Relaxed point defects in NbGeIr (F-43m)

Each is one defect in a periodic cell, named by the atoms that it adds and removes. Nearby atoms may have rearranged, and its site needn't be the most stable one. Unless it was free, the lattice is the bulk crystal's, which may come from another functional.

One Nb vacancy (Ge16Ir16Nb15, charge -2, atomic moments summing to 0.8 μB), loosely relaxed in r2SCAN:
47
Lattice="-5.9865 5.9865 -5.9865 5.9865 5.9865 -5.9865 -5.9865 -5.9865 -5.9865" pbc="T T T"
Ge -2.977 2.976 -14.946
Ir -4.482 4.49 -13.475
Ge -8.953 0.003 -11.97
Nb -5.96 0.002 -11.972
Ge -2.928 -0.002 -11.968
Nb -8.98 2.982 -12.007
Ge -5.98 3 -11.969
Nb -2.99 2.982 -11.966
Ge -0.009 2.961 -11.967
Ge -2.995 5.988 -11.975
Nb -0.004 5.993 -11.974
Ge -0.008 9.036 -11.968
Ir -10.437 1.478 -10.516
Ir -4.498 1.515 -10.462
Ir -1.512 4.491 -10.463
Ir -4.488 7.48 -10.485
Ge -2.992 -2.988 -8.983
Nb -8.986 -0.021 -9
Ge -5.983 0.008 -8.972
Nb -2.992 0.005 -8.996
Ge -0.013 -0.001 -9.05
Ge -9.004 2.967 -9.009
Ge -3.019 3.023 -8.951
Nb -0.007 2.96 -9.015
Nb -2.993 6.022 -8.968
Ge 0.005 5.987 -8.981
Nb 2.997 5.973 -8.968
Nb 0.006 9.007 -9.01
Nb -5.999 3.03 -8.945
Ir -4.488 -1.492 -7.482
Ir -7.493 1.5 -7.5
Ir -1.51 1.512 -7.489
Ir -4.461 4.539 -7.452
Ir 1.486 4.479 -7.5
Ir -1.473 7.488 -7.489
Ir 4.467 7.49 -7.497
Ge -2.995 0.005 -5.986
Nb -0.004 -0.001 -6.004
Nb -2.996 3.011 -5.964
Ge 0.002 2.991 -5.99
Nb 2.992 3.003 -6
Ir -1.509 -1.509 -4.493
Ir -4.48 1.497 -4.489
Ir 4.412 4.44 -4.453
Ir -1.477 4.48 -4.48
Ge -0.006 -0.001 -2.97
Nb 0.021 2.971 -2.973

One Ge vacancy (Ge15Ir16Nb16, charge -2), loosely relaxed in r2SCAN:
47
Lattice="-5.9865 5.9865 -5.9865 5.9865 5.9865 -5.9865 -5.9865 -5.9865 -5.9865" pbc="T T T"
Ge -5.988 5.981 -14.931
Ir -7.473 1.499 -13.465
Ir -4.48 4.484 -13.478
Nb -2.981 8.968 -12.086
Nb -11.945 0.021 -11.955
Ge -8.969 0.019 -11.958
Ge -5.986 2.995 -11.966
Nb -2.997 2.983 -11.983
Nb -5.971 6.001 -11.99
Ge -2.994 5.993 -11.977
Ir -4.488 1.477 -10.498
Ir -1.528 4.492 -10.477
Ir -4.475 7.496 -10.49
Ir -1.486 10.476 -10.494
Ir 1.439 1.503 -10.446
Nb -8.967 0.044 -8.978
Ge -5.979 0.001 -8.988
Nb -2.998 -0.013 -8.996
Nb -6.071 2.992 -8.986
Ge -3.052 2.993 -8.981
Nb -0.078 2.992 -8.986
Ge -5.979 5.992 -8.975
Nb -2.999 5.998 -8.976
Ge -0.001 5.996 -9.018
Ge -2.977 8.981 -8.985
Nb 0.007 8.98 -8.986
Ir -7.467 -4.489 -7.482
Ir -4.473 -1.509 -7.482
Ir -7.44 1.44 -7.461
Ir -1.527 1.494 -7.49
Ir -4.49 4.506 -7.476
Ir 1.44 4.481 -7.524
Ge -5.983 -2.963 -5.984
Nb -5.972 -0.015 -5.979
Ge -2.994 -0.003 -5.982
Ge -5.987 2.994 -5.995
Nb -3 3.002 -5.991
Ge 0.007 2.965 -5.989
Nb 0.031 5.963 -6.016
Ge 3.003 5.966 -6.007
Nb -2.983 -2.983 -5.886
Ir -1.454 -1.44 -4.521
Ir -4.483 1.503 -4.493
Ir -1.48 4.487 -4.502
Nb -2.981 -0.045 -3.008
Ge -2.978 2.992 -2.995
Nb 0.02 2.994 -2.999

One interstitial Nb atom (Ge16Ir16Nb17, charge +2, atomic moments summing to 0.9 μB), relaxed in r2SCAN:
49
Lattice="-5.9865 5.9865 -5.9865 5.9865 5.9865 -5.9865 -5.9865 -5.9865 -5.9865" pbc="T T T"
Ge -5.94 5.937 -14.917
Ir -1.499 1.498 -13.469
Ir -4.514 4.509 -13.493
Ge -8.958 0.003 -11.967
Nb -5.992 0.006 -11.968
Nb -8.972 2.982 -11.967
Ge -6.008 2.989 -11.968
Nb -3.075 3.07 -12.049
Ge -2.991 6.007 -11.969
Nb -0.009 5.994 -11.968
Nb -2.98 8.97 -11.965
Ge 0 8.961 -11.967
Ir -10.471 1.496 -10.475
Ir -4.493 1.495 -10.479
Nb -1.486 1.485 -10.488
Ir -7.482 4.488 -10.479
Ir -1.498 4.488 -10.48
Ir -1.497 10.474 -10.475
Nb -8.97 0.006 -8.991
Ge -6.004 0 -8.98
Ge -8.962 2.993 -8.978
Nb -5.99 2.985 -8.988
Nb -2.984 5.992 -8.991
Ge 0.002 5.999 -8.979
Ge -2.993 8.961 -8.979
Nb -0.01 8.967 -8.993
Nb -3.073 -0.076 -8.905
Ge -3.032 3.033 -8.937
Nb 0.078 3.067 -8.907
Ir -4.516 -1.522 -7.463
Ir -7.482 1.495 -7.486
Ir -1.496 1.493 -7.485
Ir -4.457 4.461 -7.513
Ir 1.527 4.512 -7.463
Ir -1.495 7.481 -7.487
Nb -5.9 5.903 -6.068
Ge -5.938 -2.945 -6.035
Ge -2.994 -0.001 -5.966
Nb -0.009 0.006 -5.978
Nb -2.984 2.982 -5.981
Ge 0.002 2.992 -5.97
Ge 2.948 5.935 -6.034
Ir -4.49 1.493 -4.491
Ir 1.497 1.496 -4.493
Ir -1.494 4.487 -4.492
Nb -2.981 0.009 -3.004
Ge -0.002 0.004 -3.008
Ge -2.991 2.99 -3.01
Nb -0.01 2.98 -3.005

Nb in place of one Ir atom (Ge16Ir15Nb17, charge +2), relaxed in r2SCAN:
48
Lattice="-5.9865 5.9865 -5.9865 5.9865 5.9865 -5.9865 -5.9865 -5.9865 -5.9865" pbc="T T T"
Nb -4.917 7.044 -16.019
Ir -7.513 1.506 -13.451
Ir -4.5 4.56 -13.545
Nb -5.986 0.024 -11.993
Ge -2.986 0.051 -11.982
Ge -6.021 3.002 -11.979
Nb -3.013 3.047 -12.03
Ge -2.992 6.044 -11.992
Ge -9.068 0.009 -11.894
Ge -0.009 2.902 -11.882
Ir -1.468 -1.459 -10.479
Ir -4.489 1.53 -10.509
Ir -1.528 4.547 -10.519
Nb -5.975 -2.98 -8.99
Ge -3.005 -2.993 -8.955
Ge -5.94 0.01 -8.984
Nb -3.091 0.03 -9.014
Ge 2.911 2.921 -8.986
Nb -5.984 3.015 -9.005
Ge -2.986 3.007 -9.026
Nb -0.042 3.194 -8.954
Nb -2.99 6.009 -8.991
Ge -0.003 6.037 -8.989
Nb 0.021 8.901 -9.015
Nb -8.767 -0.037 -8.944
Ge -0.459 -0.422 -8.564
Ir -4.496 -1.526 -7.456
Ir -7.421 1.542 -7.469
Ir -1.459 1.5 -7.535
Ir -4.47 4.481 -7.545
Ir 1.52 4.555 -7.472
Nb -5.975 0.007 -6.003
Ge -3.002 -0.024 -5.988
Ge -5.944 3.015 -5.991
Nb -2.957 3.003 -6.035
Ge 0.043 3.001 -6.007
Nb 3.027 3.036 -6.003
Nb -3.111 -3.098 -5.885
Nb 0.023 0.033 -5.914
Ir -1.529 -1.517 -4.504
Ir -4.47 1.504 -4.521
Ir 1.513 1.525 -4.501
Ir -1.438 4.472 -4.536
Nb -2.987 0.01 -3.017
Ge -0.003 0.013 -3.04
Ge -2.991 3.012 -3.047
Ir -1.522 1.535 -1.555
Nb -0.048 -0.034 -0.192
